Relaxed crystal structures

Ca2WAl (P4/nmm), relaxed in r2SCAN:
{"group": "P4/nmm", "origin": 2, "cell": {"a": 3.436, "c": 17.167}, "sites": [["Ca", "2c", 0.25, 0.25, 0.0947], ["Ca", "2c", 0.25, 0.25, 0.3366], ["W", "2c", 0.25, 0.25, 0.5277], ["Al", "2c", 0.25, 0.25, 0.787]]}

Ca2WAl (P63/m), relaxed in r2SCAN:
{"group": "P6_3/m", "cell": {"a": 11.911, "c": 4.784}, "sites": [["Ca", "6h", 0.4531, 0.2659, 0.25], ["Ca", "6h", 0.5143, 0.8899, 0.25], ["W", "6h", 0.1339, 0.1252, 0.25], ["Al", "6h", 0.2585, 0.9718, 0.25]]}

Ca2WAl (Cmcm), relaxed in r2SCAN:
{"group": "Cmcm", "cell": {"a": 4.502, "b": 233.907, "c": 4.465}, "sites": [["W", "4c", 0, 0.0034, 0.25], ["W", "4c", 0, 0.4966, 0.25], ["W", "4c", 0, 0.9898, 0.25], ["W", "4c", 0, 0.5102, 0.25], ["W", "4c", 0, 0.0168, 0.25], ["W", "4c", 0, 0.4831, 0.25], ["W", "4c", 0, 0.9762, 0.25], ["W", "4c", 0, 0.5238, 0.25], ["W", "4c", 0, 0.0301, 0.25], ["W", "4c", 0, 0.4699, 0.25], ["Al", "4c", 0, 0.9634, 0.25], ["Al", "4c", 0, 0.5367, 0.25], ["Al", "4c", 0, 0.0933, 0.25], ["Al", "4c", 0, 0.9005, 0.25], ["Al", "4c", 0, 0.6373, 0.25], ["Al", "4c", 0, 0.3565, 0.25], ["Al", "4c", 0, 0.1811, 0.25], ["Al", "4c", 0, 0.8127, 0.25], ["Al", "4c", 0, 0.725, 0.25], ["Al", "4c", 0, 0.2688, 0.25], ["Ca", "4c", 0, 0.0451, 0.25], ["Ca", "4c", 0, 0.451, 0.25], ["Ca", "4c", 0, 0.0607, 0.25], ["Ca", "4c", 0, 0.43, 0.25], ["Ca", "4c", 0, 0.0793, 0.25], ["Ca", "4c", 0, 0.4105, 0.25], ["Ca", "4c", 0, 0.6033, 0.25], ["Ca", "4c", 0, 0.8865, 0.25], ["Ca", "4c", 0, 0.6233, 0.25], ["Ca", "4c", 0, 0.8665, 0.25], ["Ca", "4c", 0, 0.1473, 0.25], ["Ca", "4c", 0, 0.3426, 0.25], ["Ca", "4c", 0, 0.1672, 0.25], ["Ca", "4c", 0, 0.3227, 0.25], ["Ca", "4c", 0, 0.6911, 0.25], ["Ca", "4c", 0, 0.7987, 0.25], ["Ca", "4c", 0, 0.711, 0.25], ["Ca", "4c", 0, 0.7788, 0.25], ["Ca", "4c", 0, 0.235, 0.25], ["Ca", "4c", 0, 0.2549, 0.25]]}

Ca2WAl (P2/m), relaxed in r2SCAN:
{"group": "P2/m", "cell": {"a": 6.229, "b": 4.401, "c": 87.705, "beta": 89.24}, "sites": [["W", "1a", 0, 0, 0], ["W", "1d", 0.5, 0, 0], ["W", "2n", 0.2498, 0.5, -0.0001], ["W", "2m", 0.2447, 0, 0.0256], ["W", "2m", 0.7455, 0, 0.0262], ["W", "2n", -0.0067, 0.5, 0.0259], ["W", "2n", 0.4966, 0.5, 0.0258], ["W", "2m", -0.01, 0, 0.0521], ["W", "2m", 0.4863, 0, 0.0514], ["W", "2n", 0.243, 0.5, 0.0501], ["W", "2n", 0.7378, 0.5, 0.0524], ["Ca", "2n", 0.1311, 0.5, 0.0822], ["Ca", "2m", 0.6435, 0, 0.0864], ["Al", "2m", 1.0758, 0, 0.1074], ["Al", "2n", 0.8415, 0.5, 0.1119], ["Ca", "2n", 0.3408, 0.5, 0.125], ["Ca", "2m", 0.8257, 0, 0.1387], ["Ca", "2m", 0.3164, 0, 0.1668], ["Ca", "2n", 0.8159, 0.5, 0.1799], ["Al", "2n", 0.3201, 0.5, 0.1934], ["Al", "2m", 0.5513, 0, 0.199], ["Ca", "2m", 0.0591, 0, 0.2129], ["Ca", "2n", 0.5605, 0.5, 0.2254], ["Ca", "2n", 0.0562, 0.5, 0.2537], ["Ca", "2m", 0.5524, 0, 0.2664], ["Al", "2m", 1.0409, 0, 0.2802], ["Al", "2n", 0.8077, 0.5, 0.2858], ["Ca", "2n", 0.2966, 0.5, 0.2995], ["Ca", "2m", 0.7924, 0, 0.3123], ["Ca", "2m", 0.2883, 0, 0.3405], ["Ca", "2n", 0.7894, 0.5, 0.3531], ["Al", "2n", 0.2966, 0.5, 0.367], ["Al", "2m", 0.5281, 0, 0.3726], ["Ca", "2m", 0.0329, 0, 0.3862], ["Ca", "2n", 0.5336, 0.5, 0.3991], ["Ca", "2n", 0.0265, 0.5, 0.4275], ["Ca", "2m", 0.5196, 0, 0.4403], ["Al", "2m", 1.009, 0, 0.454], ["Al", "2n", 0.775, 0.5, 0.4596], ["Ca", "2n", 0.2625, 0.5, 0.4735], ["Ca", "2m", 0.7551, 0, 0.486]]}

Ca2WAl (P-1), relaxed in r2SCAN:
{"group": "P-1", "cell": {"a": 6.308, "b": 4.415, "c": 86.734, "alpha": 88.76, "beta": 90.35, "gamma": 90}, "sites": [["W", "2i", 0.125, 0.25, 0], ["W", "2i", 0.625, 0.25, 0], ["W", "2i", 0.3775, 0.2391, 0.0259], ["W", "2i", 0.8768, 0.2392, 0.026], ["W", "2i", 0.1269, 0.7391, 0.0259], ["W", "2i", 0.6276, 0.7392, 0.026], ["W", "2i", 0.1264, 0.227, 0.0517], ["W", "2i", 0.6312, 0.2276, 0.0521], ["W", "2i", 0.3826, 0.7271, 0.0517], ["W", "2i", 0.8775, 0.7276, 0.0521], ["Al", "2i", 0.3713, 0.1714, 0.0763], ["Al", "2i", 0.887, 0.1714, 0.0786], ["Al", "2i", 0.1415, 0.6716, 0.0762], ["Al", "2i", 0.6262, 0.6715, 0.0786], ["Ca", "2i", -0.0056, 0.6667, 0.1087], ["Ca", "2i", 0.5267, 0.1667, 0.109], ["Ca", "2i", 0.0194, 0.1515, 0.1454], ["Ca", "2i", 0.5199, 0.651, 0.1467], ["Ca", "2i", 0.0191, 0.6364, 0.1809], ["Ca", "2i", 0.5181, 0.1351, 0.1838], ["Ca", "2i", 0.0128, 0.1213, 0.2161], ["Ca", "2i", 0.51, 0.6189, 0.2218], ["Ca", "2i", -0.0002, 0.6059, 0.2522], ["Ca", "2i", 0.4952, 0.1012, 0.2632], ["Al", "2i", 0.978, 0.0948, 0.2782], ["Al", "2i", 0.7454, 0.5924, 0.2837], ["Ca", "2i", 0.241, 0.5867, 0.2972], ["Ca", "2i", 0.7383, 0.081, 0.3104], ["Ca", "2i", 0.2391, 0.0688, 0.339], ["Ca", "2i", 0.7426, 0.5633, 0.352], ["Al", "2i", 0.2545, 0.5574, 0.3657], ["Al", "2i", 0.4864, 0.055, 0.3713], ["Ca", "2i", -0.0014, 0.0491, 0.3851], ["Ca", "2i", 0.5026, 0.5436, 0.398], ["Ca", "2i", 0.0049, 0.5313, 0.4267], ["Ca", "2i", 0.5036, 0.0258, 0.4396], ["Al", "2i", 0.994, 0.0199, 0.4534], ["Al", "2i", 0.7633, 0.5175, 0.459], ["Ca", "2i", 0.2531, 0.5116, 0.4728], ["Ca", "2i", 0.7512, 0.0061, 0.4857]]}

Ca2WAl (Pmma), relaxed in r2SCAN:
{"group": "Pmma", "cell": {"a": 4.475, "b": 4.466, "c": 117.44}, "sites": [["W", "2e", 0.25, 0, 0.0067], ["W", "2f", 0.75, 0.5, 0.0068], ["W", "2e", 0.75, 0, 0.0204], ["W", "2f", 0.25, 0.5, 0.0204], ["W", "2e", 0.25, 0, 0.0336], ["W", "2f", 0.75, 0.5, 0.0337], ["W", "2e", 0.75, 0, 0.0474], ["W", "2f", 0.25, 0.5, 0.0474], ["W", "2e", 0.25, 0, 0.06], ["W", "2f", 0.75, 0.5, 0.0603], ["Al", "2e", 0.75, 0, 0.073], ["Al", "2f", 0.25, 0.5, 0.073], ["Al", "2f", 0.75, 0.5, 0.0863], ["Ca", "2e", 0.25, 0, 0.0932], ["Ca", "2f", 0.75, 0.5, 0.1136], ["Ca", "2e", 0.25, 0, 0.1327], ["Ca", "2f", 0.75, 0.5, 0.1514], ["Ca", "2e", 0.25, 0, 0.1699], ["Ca", "2f", 0.75, 0.5, 0.1884], ["Ca", "2e", 0.25, 0, 0.2068], ["Ca", "2f", 0.75, 0.5, 0.2253], ["Ca", "2e", 0.25, 0, 0.2437], ["Ca", "2f", 0.75, 0.5, 0.2622], ["Ca", "2e", 0.25, 0, 0.2806], ["Ca", "2f", 0.75, 0.5, 0.2992], ["Ca", "2e", 0.25, 0, 0.3185], ["Ca", "2f", 0.75, 0.5, 0.3387], ["Al", "2e", 0.25, 0, 0.3464], ["Al", "2e", 0.75, 0, 0.3588], ["Ca", "2f", 0.25, 0.5, 0.3668], ["Ca", "2e", 0.75, 0, 0.3875], ["Al", "2f", 0.25, 0.5, 0.3955], ["Al", "2f", 0.75, 0.5, 0.4079], ["Ca", "2e", 0.25, 0, 0.4159], ["Ca", "2f", 0.75, 0.5, 0.4366], ["Al", "2e", 0.25, 0, 0.4446], ["Al", "2e", 0.75, 0, 0.4571], ["Ca", "2f", 0.25, 0.5, 0.4651], ["Ca", "2e", 0.75, 0, 0.4858], ["Al", "2f", 0.25, 0.5, 0.4938]]}

W7Al (P4/mmm), relaxed in r2SCAN:
{"group": "P4/mmm", "cell": {"a": 4.445, "c": 6.376}, "sites": [["Al", "1a", 0, 0, 0], ["W", "1c", 0.5, 0.5, 0], ["W", "4i", 0, 0.5, 0.2544], ["W", "1b", 0, 0, 0.5], ["W", "1d", 0.5, 0.5, 0.5]]}

Ca2WAl (Imma), relaxed in r2SCAN:
{"group": "Imma", "cell": {"a": 4.422, "b": 4.451, "c": 118.784}, "sites": [["Ca", "4e", 0, 0.25, 0.0138], ["Ca", "4e", 0, 0.25, 0.0531], ["Ca", "4e", 0, 0.25, 0.0898], ["Ca", "4e", 0, 0.25, 0.1275], ["Ca", "4e", 0, 0.25, 0.3246], ["Ca", "4e", 0, 0.25, 0.5339], ["Ca", "4e", 0, 0.25, 0.5714], ["Ca", "4e", 0, 0.25, 0.6082], ["Ca", "4e", 0, 0.25, 0.6477], ["Ca", "4e", 0, 0.25, 0.8038], ["W", "4e", 0, 0.25, 0.2431], ["W", "4e", 0, 0.25, 0.2699], ["W", "4e", 0, 0.25, 0.7175], ["W", "4e", 0, 0.25, 0.7435], ["W", "4e", 0, 0.25, 0.7702], ["Al", "4e", 0, 0.25, 0.1551], ["Al", "4e", 0, 0.25, 0.2165], ["Al", "4e", 0, 0.25, 0.2961], ["Al", "4e", 0, 0.25, 0.5063], ["Al", "4e", 0, 0.25, 0.8321]]}
